Relaxed structures from a DFT study of these cases:
- W in place of one Mo atom 1.1 Å below the Si-terminated tetragonal MoSi2(112) surface
- W in place of one Mo atom 3.1 Å below the Si-terminated tetragonal MoSi2(112) surface
- W in place of one Mo atom 5.0 Å below the Si-terminated tetragonal MoSi2(112) surface

They can include metastable forms, forms that only their symmetry keeps from distorting, and reference structures, such as a clean host or a free molecule. Many lattices were held, and may come from another functional. Learned potentials proposed many of the starting structures, and made any amorphous part.

A slab (19 Mo, 48 Si and 1 W atoms), relaxed in rev-vdW-DF2 with the first 20 atoms held:
68
Lattice="9.0932 0 0 -4.5466 9.0856 0 0 0 24" pbc="T T F"
Si 2.273 3.452 5.5
Si 6.82 3.452 5.5
Si -2.273 7.995 5.5
Si 2.273 7.995 5.5
Si 0 2.289 6.172
Si 4.546 2.289 6.172
Si 0 6.832 6.172
Si 4.546 6.832 6.172
Mo 2.273 1.168 6.82
Mo 6.82 1.168 6.82
Mo -2.273 5.711 6.82
Mo 2.273 5.711 6.82
Si 0 0.047 7.468
Si 4.546 0.047 7.468
Si 0 4.59 7.468
Si 4.546 4.59 7.468
Si 2.273 3.426 8.141
Si 6.82 3.426 8.141
Si -2.273 7.969 8.141
Si 2.273 7.969 8.141
Mo 0 2.294 8.791
Mo 4.547 2.294 8.791
Mo 0 6.836 8.791
Mo 4.547 6.836 8.791
Si 2.273 1.163 9.403
Si 6.82 1.163 9.403
Si -2.273 5.706 9.402
Si 2.273 5.706 9.403
Si 0 0.009 10.097
Si 4.546 0.009 10.097
Si 0 4.552 10.097
Si 4.546 4.552 10.096
Mo 2.272 3.425 10.745
Mo 6.819 3.425 10.745
Mo -2.274 7.968 10.742
Mo 2.272 7.967 10.744
Si 0.001 2.304 11.433
Si 4.547 2.304 11.432
Si 0.001 6.846 11.432
Si 4.547 6.847 11.432
Si 2.274 1.142 12.08
Si 6.82 1.141 12.078
Si -2.273 5.685 12.077
Si 2.273 5.685 12.079
Mo -0.002 0.018 12.714
Mo 4.546 0.017 12.713
Mo -0.001 4.559 12.713
Mo 4.544 4.56 12.714
Si 2.276 3.403 13.306
Si 6.825 3.399 13.306
Si -2.271 7.948 13.306
Si 2.274 7.948 13.306
Si -0.012 2.294 14.209
Si 4.53 2.293 14.204
Si -0.012 6.841 14.212
Si 4.53 6.838 14.205
Mo 2.273 1.105 14.642
Mo 6.819 1.112 14.639
W -2.275 5.652 14.638
Mo 2.27 5.654 14.638
Si 4.512 0.018 15.318
Si 9.051 0.012 15.316
Si -0.038 4.565 15.318
Si 4.499 4.566 15.317
Si 2.079 3.322 15.789
Si 6.621 3.325 15.788
Si -2.446 7.87 15.797
Si 2.103 7.871 15.791

A slab (19 Mo, 48 Si and 1 W atoms), relaxed in rev-vdW-DF2 with the first 20 atoms held:
68
Lattice="9.0932 0 0 -4.5466 9.0856 0 0 0 24" pbc="T T F"
Si 2.273 3.452 5.5
Si 6.82 3.452 5.5
Si -2.273 7.995 5.5
Si 2.273 7.995 5.5
Si 0 2.289 6.172
Si 4.546 2.289 6.172
Si 0 6.832 6.172
Si 4.546 6.832 6.172
Mo 2.273 1.168 6.82
Mo 6.82 1.168 6.82
Mo -2.273 5.711 6.82
Mo 2.273 5.711 6.82
Si 0 0.047 7.468
Si 4.546 0.047 7.468
Si 0 4.59 7.468
Si 4.546 4.59 7.468
Si 2.273 3.426 8.141
Si 6.82 3.426 8.141
Si -2.273 7.969 8.141
Si 2.273 7.969 8.141
Mo 0 2.294 8.79
Mo 4.548 2.294 8.79
Mo 0.001 6.836 8.79
Mo 4.547 6.836 8.79
Si 2.273 1.163 9.403
Si 6.82 1.163 9.403
Si -2.273 5.706 9.402
Si 2.273 5.706 9.403
Si 0.001 0.008 10.098
Si 4.547 0.008 10.098
Si 0.001 4.551 10.097
Si 4.547 4.551 10.097
Mo 2.274 3.424 10.744
Mo 6.821 3.425 10.744
Mo -2.272 7.967 10.741
Mo 2.274 7.967 10.743
Si -0.002 2.303 11.432
Si 4.544 2.303 11.432
Si -0.001 6.845 11.432
Si 4.545 6.845 11.432
Si 2.274 1.141 12.079
Si 6.821 1.14 12.077
Si -2.273 5.684 12.076
Si 2.274 5.684 12.079
Mo -0.001 0.017 12.712
Mo 4.547 0.018 12.712
Mo 0.002 4.558 12.712
Mo 4.547 4.558 12.712
Si 2.266 3.403 13.305
Si 6.814 3.398 13.304
Si -2.274 7.948 13.304
Si 2.272 7.947 13.305
Si 0.016 2.291 14.208
Si 4.558 2.29 14.207
Si 0.009 6.84 14.213
Si 4.551 6.841 14.211
Mo 2.272 1.105 14.642
Mo 6.818 1.113 14.637
W -2.272 5.653 14.636
Mo 2.275 5.655 14.637
Si 0.016 0.008 15.314
Si 4.573 0.005 15.315
Si 0.049 4.565 15.317
Si 4.585 4.567 15.316
Si 2.478 3.322 15.787
Si 7.025 3.325 15.787
Si -2.18 7.874 15.798
Si 2.367 7.876 15.795

A slab (19 Mo, 48 Si and 1 W atoms), relaxed in rev-vdW-DF2 with the first 20 atoms held:
68
Lattice="9.0932 0 0 -4.5466 9.0856 0 0 0 24" pbc="T T F"
Si 2.273 3.452 5.5
Si 6.82 3.452 5.5
Si -2.273 7.995 5.5
Si 2.273 7.995 5.5
Si 0 2.289 6.172
Si 4.546 2.289 6.172
Si 0 6.832 6.172
Si 4.546 6.832 6.172
Mo 2.273 1.168 6.82
Mo 6.82 1.168 6.82
Mo -2.273 5.711 6.82
Mo 2.273 5.711 6.82
Si 0 0.047 7.468
Si 4.546 0.047 7.468
Si 0 4.59 7.468
Si 4.546 4.59 7.468
Si 2.273 3.426 8.141
Si 6.82 3.426 8.141
Si -2.273 7.969 8.141
Si 2.273 7.969 8.141
Mo 0 2.293 8.792
Mo 4.547 2.293 8.792
Mo 0 6.836 8.791
Mo 4.547 6.836 8.792
Si 2.274 1.163 9.404
Si 6.819 1.163 9.404
Si -2.273 5.706 9.404
Si 2.273 5.706 9.403
Si 0 0.008 10.094
Si 4.546 0.009 10.095
Si 0 4.552 10.097
Si 4.547 4.55 10.095
Mo 2.272 3.425 10.744
Mo 6.819 3.425 10.744
Mo -2.273 7.967 10.743
Mo 2.271 7.968 10.743
Si 0.001 2.306 11.433
Si 4.547 2.306 11.432
Si 0.001 6.847 11.432
Si 4.547 6.843 11.429
Si 2.276 1.144 12.079
Si 6.817 1.144 12.079
Si -2.272 5.685 12.079
Si 2.273 5.685 12.078
W -0.002 0.017 12.717
Mo 4.545 0.018 12.714
Mo -0.002 4.562 12.714
Mo 4.545 4.559 12.713
Si 2.277 3.404 13.308
Si 6.822 3.404 13.308
Si -2.268 7.945 13.309
Si 2.271 7.945 13.308
Si -0.015 2.292 14.207
Si 4.531 2.292 14.207
Si -0.014 6.835 14.208
Si 4.533 6.837 14.203
Mo 2.272 1.111 14.638
Mo 6.819 1.111 14.639
Mo -2.276 5.655 14.638
Mo 2.272 5.656 14.636
Si 4.508 0.014 15.318
Si 9.055 0.018 15.329
Si -0.042 4.562 15.317
Si 4.503 4.561 15.317
Si 2.089 3.328 15.789
Si 6.628 3.327 15.789
Si -2.444 7.87 15.793
Si 2.109 7.871 15.791

A slab (19 Mo, 48 Si and 1 W atoms), relaxed in rev-vdW-DF2 with the first 20 atoms held:
68
Lattice="9.0932 0 0 -4.5466 9.0856 0 0 0 24" pbc="T T F"
Si 2.273 3.452 5.5
Si 6.82 3.452 5.5
Si -2.273 7.995 5.5
Si 2.273 7.995 5.5
Si 0 2.289 6.172
Si 4.546 2.289 6.172
Si 0 6.832 6.172
Si 4.546 6.832 6.172
Mo 2.273 1.168 6.82
Mo 6.82 1.168 6.82
Mo -2.273 5.711 6.82
Mo 2.273 5.711 6.82
Si 0 0.047 7.468
Si 4.546 0.047 7.468
Si 0 4.59 7.468
Si 4.546 4.59 7.468
Si 2.273 3.426 8.141
Si 6.82 3.426 8.141
Si -2.273 7.969 8.141
Si 2.273 7.969 8.141
Mo 0 2.293 8.791
Mo 4.547 2.293 8.791
Mo 0 6.837 8.79
Mo 4.547 6.837 8.791
Si 2.274 1.163 9.404
Si 6.819 1.163 9.404
Si -2.273 5.706 9.403
Si 2.273 5.706 9.404
Si 0.001 0.008 10.094
Si 4.547 0.009 10.096
Si 0 4.553 10.097
Si 4.547 4.55 10.096
Mo 2.274 3.425 10.744
Mo 6.82 3.425 10.744
Mo -2.272 7.968 10.743
Mo 2.273 7.967 10.743
Si -0.002 2.307 11.434
Si 4.545 2.306 11.433
Si 0 6.847 11.433
Si 4.547 6.843 11.429
Si 2.277 1.145 12.079
Si 6.817 1.145 12.08
Si -2.272 5.686 12.078
Si 2.273 5.685 12.079
W -0.002 0.018 12.717
Mo 4.545 0.017 12.714
Mo 0.001 4.562 12.714
Mo 4.548 4.559 12.712
Si 2.269 3.406 13.307
Si 6.811 3.407 13.307
Si -2.266 7.946 13.308
Si 2.273 7.946 13.308
Si 0.01 2.291 14.207
Si 4.556 2.293 14.211
Si -0.006 6.837 14.211
Si 4.54 6.839 14.206
Mo 2.27 1.112 14.638
Mo 6.817 1.112 14.639
Mo -2.272 5.658 14.637
Mo 2.276 5.657 14.638
Si 4.518 0.01 15.317
Si 9.066 0.014 15.329
Si 0.036 4.559 15.315
Si 4.583 4.557 15.315
Si 2.433 3.331 15.791
Si 6.981 3.332 15.79
Si -2.396 7.874 15.797
Si 2.155 7.876 15.795

A slab (19 Mo, 48 Si and 1 W atoms), relaxed in rev-vdW-DF2 with the first 20 atoms held:
68
Lattice="9.0932 0 0 -4.5466 9.0856 0 0 0 24" pbc="T T F"
Si 2.273 3.452 5.5
Si 6.82 3.452 5.5
Si -2.273 7.995 5.5
Si 2.273 7.995 5.5
Si 0 2.289 6.172
Si 4.546 2.289 6.172
Si 0 6.832 6.172
Si 4.546 6.832 6.172
Mo 2.273 1.168 6.82
Mo 6.82 1.168 6.82
Mo -2.273 5.711 6.82
Mo 2.273 5.711 6.82
Si 0 0.047 7.468
Si 4.546 0.047 7.468
Si 0 4.59 7.468
Si 4.546 4.59 7.468
Si 2.273 3.426 8.141
Si 6.82 3.426 8.141
Si -2.273 7.969 8.141
Si 2.273 7.969 8.141
Mo 0.001 2.294 8.791
Mo 4.546 2.294 8.791
Mo -0.001 6.836 8.791
Mo 4.548 6.836 8.791
Si 2.274 1.165 9.404
Si 6.82 1.165 9.404
Si -2.273 5.705 9.404
Si 2.273 5.703 9.402
Si 0.004 0.011 10.098
Si 4.543 0.011 10.097
Si -0.001 4.551 10.098
Si 4.548 4.551 10.097
Mo 2.272 3.424 10.744
Mo 6.819 3.425 10.745
Mo -2.274 7.967 10.744
W 2.272 7.967 10.744
Si 0.002 2.305 11.434
Si 4.547 2.304 11.434
Si -0.002 6.845 11.434
Si 4.55 6.845 11.434
Si 2.274 1.143 12.081
Si 6.82 1.145 12.083
Si -2.273 5.684 12.08
Si 2.274 5.684 12.081
Mo 0 0.018 12.714
Mo 4.544 0.018 12.714
Mo -0.002 4.56 12.714
Mo 4.546 4.56 12.714
Si 2.276 3.405 13.307
Si 6.822 3.406 13.309
Si -2.271 7.948 13.307
Si 2.276 7.949 13.315
Si -0.013 2.292 14.208
Si 4.533 2.292 14.208
Si -0.013 6.836 14.209
Si 4.534 6.836 14.209
Mo 2.272 1.111 14.64
Mo 6.818 1.11 14.639
Mo -2.275 5.655 14.639
Mo 2.272 5.655 14.639
Si 4.506 0.014 15.315
Si 9.053 0.014 15.316
Si -0.041 4.558 15.315
Si 4.506 4.558 15.315
Si 2.101 3.329 15.792
Si 6.646 3.33 15.795
Si -2.443 7.872 15.792
Si 2.102 7.872 15.8
